Relaxed crystal structures

PmMg16Al12 (I-43m), relaxed in r2SCAN:
{"group": "I-43m", "cell": {"a": 10.482}, "sites": [["Pm", "2a", 0, 0, 0], ["Mg", "8c", 0.1808, 0.1808, 0.1808], ["Mg", "24g", 0.1417, 0.1417, 0.4615], ["Al", "24g", 0.0912, 0.0912, 0.7214]]}

PmMg15Sn8 (F-43m), relaxed in r2SCAN:
{"group": "F-43m", "cell": {"a": 13.653}, "sites": [["Pm", "4a", 0, 0, 0], ["Mg", "4b", 0.5, 0.5, 0.5], ["Mg", "4c", 0.25, 0.25, 0.25], ["Mg", "4d", 0.75, 0.75, 0.75], ["Mg", "24f", 0.2544, 0, 0], ["Mg", "24g", -0.0019, 0.25, 0.25], ["Sn", "16e", 0.1284, 0.1284, 0.1284], ["Sn", "16e", 0.625, 0.625, 0.625]]}

PmMg12Bi9 (Immm), relaxed in r2SCAN:
{"group": "Immm", "cell": {"a": 4.743, "b": 14.429, "c": 20.534}, "sites": [["Pm", "2a", 0, 0, 0], ["Bi", "4h", 0.5, 0.1505, 0], ["Bi", "4i", 0, 0, 0.1581], ["Bi", "8l", 0, 0.3363, 0.1702], ["Bi", "2c", 0.5, 0.5, 0], ["Mg", "8l", 0.5, 0.299, 0.0844], ["Mg", "4j", 0, 0.5, 0.0876], ["Mg", "4j", 0.5, 0, 0.2356], ["Mg", "8l", 0, 0.1576, 0.239]]}

PmMg15Pb8 (F-43m), relaxed in r2SCAN:
{"group": "F-43m", "cell": {"a": 13.794}, "sites": [["Pm", "4a", 0, 0, 0], ["Mg", "4b", 0.5, 0.5, 0.5], ["Mg", "4c", 0.25, 0.25, 0.25], ["Mg", "4d", 0.75, 0.75, 0.75], ["Mg", "24f", 0.2548, 0, 0], ["Mg", "24g", -0.0018, 0.25, 0.25], ["Pb", "16e", 0.1284, 0.1284, 0.1284], ["Pb", "16e", 0.6252, 0.6252, 0.6252]]}

PmMg14SnBi9 (P-1), relaxed in r2SCAN:
{"group": "P-1", "cell": {"a": 8.399, "b": 9.494, "c": 10.649, "alpha": 77.3, "beta": 105.75, "gamma": 106.98}, "sites": [["Pm", "1a", 0, 0, 0], ["Sn", "1h", 0.5, 0.5, 0.5], ["Bi", "1f", 0.5, 0, 0.5], ["Bi", "2i", 0.2975, 0.2965, 0.0938], ["Bi", "2i", 0.2732, 0.7945, 0.0925], ["Bi", "2i", 0.1111, 0.0942, 0.7099], ["Bi", "2i", 0.0996, 0.6111, 0.6897], ["Mg", "2i", 0.3882, 0.1146, 0.9467], ["Mg", "2i", 0.3356, 0.5946, 0.9413], ["Mg", "2i", 0.2359, 0.4897, 0.2518], ["Mg", "2i", 0.5404, 0.2931, 0.3468], ["Mg", "2i", 0.5338, 0.8015, 0.3429], ["Mg", "2i", 0.8436, 0.6047, 0.4332], ["Mg", "2i", 0.8473, 0.0932, 0.4587]]}

Mg3Bi2 (Ia-3), no spin, relaxed in r2SCAN:
{"group": "Ia-3", "cell": {"a": 13.572}, "sites": [["Bi", "8b", 0.25, 0.25, 0.25], ["Bi", "24d", 0.9864, 0, 0.25], ["Mg", "48e", 0.3818, 0.1378, 0.3774]]}

PmMg12Cd2SnBi9 (P-1), no spin, relaxed in r2SCAN:
{"group": "P-1", "cell": {"a": 8.339, "b": 9.556, "c": 10.662, "alpha": 77.58, "beta": 105.34, "gamma": 107.32}, "sites": [["Pm", "1a", 0, 0, 0], ["Sn", "1h", 0.5, 0.5, 0.5], ["Bi", "1f", 0.5, 0, 0.5], ["Bi", "2i", 0.2962, 0.2951, 0.094], ["Bi", "2i", 0.2579, 0.7835, 0.0978], ["Bi", "2i", 0.1046, 0.0964, 0.7091], ["Bi", "2i", 0.1005, 0.611, 0.6916], ["Cd", "2i", 0.3944, 0.1092, 0.9467], ["Mg", "2i", 0.3366, 0.5946, 0.9452], ["Mg", "2i", 0.2392, 0.4846, 0.2559], ["Mg", "2i", 0.5388, 0.2913, 0.3466], ["Mg", "2i", 0.5327, 0.7998, 0.341], ["Mg", "2i", 0.8454, 0.6042, 0.4335], ["Mg", "2i", 0.8468, 0.093, 0.4519]]}

PmMg9Cd6Bi11 (P1), relaxed in r2SCAN:
{"group": "P1", "cell": {"a": 8.334, "b": 10.755, "c": 10.682, "alpha": 72.63, "beta": 105.64, "gamma": 82.63}, "sites": [["Pm", "1a", 0, 0, 0], ["Cd", "1a", 0.3256, 0.0865, 0.9095], ["Cd", "1a", 0.6625, 0.8967, 0.0514], ["Cd", "1a", 0.98, 0.4522, 0.1555], ["Cd", "1a", 0.7689, 0.0664, 0.4179], ["Cd", "1a", 0.9438, 0.3273, 0.5031], ["Cd", "1a", 0.6229, 0.7494, 0.693], ["Mg", "1a", 0.451, 0.3348, 0.9561], ["Mg", "1a", 0.5473, 0.6347, -0.0122], ["Mg", "1a", 0.0413, 0.5506, 0.8196], ["Mg", "1a", 0.3638, 0.2629, 0.2621], ["Mg", "1a", 0.5209, 0.5278, 0.335], ["Mg", "1a", 0.6454, 0.7973, 0.3578], ["Mg", "1a", 0.3529, 0.143, 0.6055], ["Mg", "1a", 0.1948, 0.8751, 0.5739], ["Mg", "1a", 0.0515, 0.6192, 0.488], ["Bi", "1a", 0.1252, 0.2715, 0.0048], ["Bi", "1a", 0.8788, 0.722, 0.9494], ["Bi", "1a", 0.3718, 0.7917, 0.1117], ["Bi", "1a", 0.6163, 0.1678, 0.8348], ["Bi", "1a", 0.0408, 0.0513, 0.6868], ["Bi", "1a", 0.9507, 0.8985, 0.3008], ["Bi", "1a", 0.676, 0.3528, 0.2142], ["Bi", "1a", 0.3439, 0.5954, 0.7344], ["Bi", "1a", 0.2426, 0.422, 0.4124], ["Bi", "1a", 0.7679, 0.5314, 0.5853], ["Bi", "1a", 0.4457, -0.0172, 0.4425]]}

PmMg9Zn6Bi11 (P1), relaxed in r2SCAN:
{"group": "P1", "cell": {"a": 8.153, "b": 10.485, "c": 10.539, "alpha": 72.13, "beta": 105.32, "gamma": 82.35}, "sites": [["Pm", "1a", 0, 0, 0], ["Zn", "1a", 0.3261, 0.0894, 0.9176], ["Zn", "1a", 0.6614, 0.9117, 0.0625], ["Zn", "1a", 0.975, 0.4506, 0.1497], ["Zn", "1a", 0.7957, 0.0712, 0.4274], ["Zn", "1a", 0.9568, 0.3459, 0.5161], ["Zn", "1a", 0.6382, 0.7289, 0.7228], ["Mg", "1a", 0.4549, 0.3393, 0.9818], ["Mg", "1a", 0.551, 0.6373, 1.0041], ["Mg", "1a", 0.0458, 0.5579, 0.8348], ["Mg", "1a", 0.3764, 0.2459, 0.2823], ["Mg", "1a", 0.5243, 0.5318, 0.3505], ["Mg", "1a", 0.6481, 0.8107, 0.3744], ["Mg", "1a", 0.3477, 0.1689, 0.617], ["Mg", "1a", 0.209, 0.894, 0.5729], ["Mg", "1a", 0.0556, 0.6278, 0.4983], ["Bi", "1a", 0.1293, 0.2701, 0.0207], ["Bi", "1a", 0.8719, 0.7209, 0.9666], ["Bi", "1a", 0.3867, 0.8088, 0.1236], ["Bi", "1a", 0.6104, 0.1719, 0.8578], ["Bi", "1a", 0.0402, 0.0763, 0.6867], ["Bi", "1a", 0.9488, 0.9131, 0.3046], ["Bi", "1a", 0.7017, 0.3496, 0.2413], ["Bi", "1a", 0.3544, 0.6027, 0.7441], ["Bi", "1a", 0.2165, 0.4385, 0.3911], ["Bi", "1a", 0.7734, 0.5305, 0.6025], ["Bi", "1a", 0.5192, 0.983, 0.51]]}

Zn3Bi2 (Ia-3), no spin, relaxed in r2SCAN:
{"group": "Ia-3", "cell": {"a": 12.957}, "sites": [["Bi", "8b", 0.25, 0.25, 0.25], ["Bi", "24d", 1.0022, 0, 0.25], ["Zn", "48e", 0.3822, 0.1269, 0.3688]]}

PmMg3Bi3 (P63/mmc), relaxed in r2SCAN:
{"group": "P6_3/mmc", "cell": {"a": 4.745, "c": 23.047}, "sites": [["Pm", "2a", 0, 0, 0], ["Mg", "4f", "1/3", "2/3", 0.1276], ["Mg", "2d", "1/3", "2/3", 0.75], ["Bi", "4f", "1/3", "2/3", 0.5799], ["Bi", "2c", "1/3", "2/3", 0.25]]}

PmBi (F-43m), no spin, relaxed in r2SCAN:
{"group": "F-43m", "cell": {"a": 7.193}, "sites": [["Pm", "4a", 0, 0, 0], ["Bi", "4c", 0.25, 0.25, 0.25]]}

PmMg9Cd6Bi11 (R3m), relaxed in r2SCAN:
{"group": "R3m", "cell": {"a": 4.663, "c": 123.567}, "sites": [["Pm", "3a", 0, 0, 0.3491], ["Mg", "3a", 0, 0, 0.042], ["Mg", "3a", 0, 0, 0.102], ["Mg", "3a", 0, 0, 0.1642], ["Mg", "3a", 0, 0, 0.2239], ["Mg", "3a", 0, 0, 0.285], ["Mg", "3a", 0, 0, 0.7314], ["Mg", "3a", 0, 0, 0.4135], ["Cd", "3a", 0, 0, 0.7932], ["Cd", "3a", 0, 0, 0.4736], ["Mg", "3a", 0, 0, 0.8531], ["Mg", "3a", 0, 0, 0.5352], ["Cd", "3a", 0, 0, 0.9145], ["Cd", "3a", 0, 0, 0.595], ["Cd", "3a", 0, 0, 0.9752], ["Cd", "3a", 0, 0, 0.6564], ["Bi", "3a", 0, 0, 0], ["Bi", "3a", 0, 0, 0.6963], ["Bi", "3a", 0, 0, 0.3895], ["Bi", "3a", 0, 0, 0.4491], ["Bi", "3a", 0, 0, 0.511], ["Bi", "3a", 0, 0, 0.5704], ["Bi", "3a", 0, 0, 0.6318], ["Bi", "3a", 0, 0, 0.756], ["Bi", "3a", 0, 0, 0.8179], ["Bi", "3a", 0, 0, 0.8774], ["Bi", "3a", 0, 0, 0.9393]]}

PmMg9Cd6Bi11 (Pm), relaxed in r2SCAN:
{"group": "Pm", "cell": {"a": 8.166, "b": 4.764, "c": 43.541, "beta": 91.47}, "sites": [["Pm", "1b", 0.1667, 0.5, 0.9578], ["Pm", "1a", 0.6654, 0, 0.9648], ["Bi", "1a", 0.0177, 0, 0.0052], ["Bi", "1b", 0.4899, 0.5, 0.004], ["Bi", "1a", 0.3851, 0, 0.099], ["Bi", "1b", 0.8421, 0.5, 0.0945], ["Bi", "1a", 0.6931, 0, 0.1911], ["Bi", "1b", 0.1419, 0.5, 0.1831], ["Bi", "1a", 0.0354, 0, 0.2821], ["Bi", "1b", 0.4778, 0.5, 0.2756], ["Bi", "1a", 0.3569, 0, 0.3756], ["Bi", "1b", 0.8072, 0.5, 0.366], ["Bi", "1a", 0.6961, 0, 0.465], ["Bi", "1b", 0.1197, 0.5, 0.4581], ["Bi", "1a", 0.0312, 0, 0.5587], ["Bi", "1b", 0.4776, 0.5, 0.5497], ["Bi", "1a", 0.3491, 0, 0.6497], ["Bi", "1b", 0.7961, 0.5, 0.6415], ["Bi", "1a", 0.6903, 0, 0.7402], ["Bi", "1b", 0.1348, 0.5, 0.7345], ["Bi", "1a", 0.0079, 0, 0.834], ["Bi", "1b", 0.4684, 0.5, 0.8253], ["Bi", "1a", 0.3422, 0, 0.9214], ["Bi", "1b", 0.7993, 0.5, 0.9201], ["Mg", "1a", 0.3598, 0, 0.0326], ["Cd", "1b", 0.8277, 0.5, 0.0276], ["Mg", "1a", 0.7195, 0, 0.1255], ["Mg", "1b", 0.1996, 0.5, 0.1168], ["Mg", "1a", 0.0352, 0, 0.2163], ["Mg", "1b", 0.502, 0.5, 0.2085], ["Mg", "1a", 0.3753, 0, 0.3096], ["Mg", "1b", 0.8432, 0.5, 0.2991], ["Mg", "1a", 0.6998, 0, 0.3989], ["Mg", "1b", 0.1654, 0.5, 0.3915], ["Mg", "1a", 0.0361, 0, 0.4934], ["Cd", "1b", 0.491, 0.5, 0.481], ["Mg", "1a", 0.3725, 0, 0.5838], ["Mg", "1b", 0.8385, 0.5, 0.5747], ["Mg", "1a", 0.6901, 0, 0.6746], ["Mg", "1b", 0.1584, 0.5, 0.6672], ["Mg", "1a", 0.0279, 0, 0.7681], ["Mg", "1b", 0.5, 0.5, 0.7581], ["Mg", "1a", 0.3495, 0, 0.8567], ["Mg", "1b", 0.8212, 0.5, 0.8514], ["Cd", "1a", 0.0386, 0, 0.0753], ["Cd", "1a", 0.3466, 0, 0.168], ["Cd", "1a", 0.6839, 0, 0.2608], ["Cd", "1a", 0.0124, 0, 0.351], ["Cd", "1a", 0.3376, 0, 0.4453], ["Cd", "1a", 0.6837, 0, 0.5348], ["Cd", "1a", 0.0024, 0, 0.6275], ["Cd", "1a", 0.3397, 0, 0.7192], ["Cd", "1a", 0.668, 0, 0.809], ["Cd", "1a", -0.0049, 0, 0.9038]]}
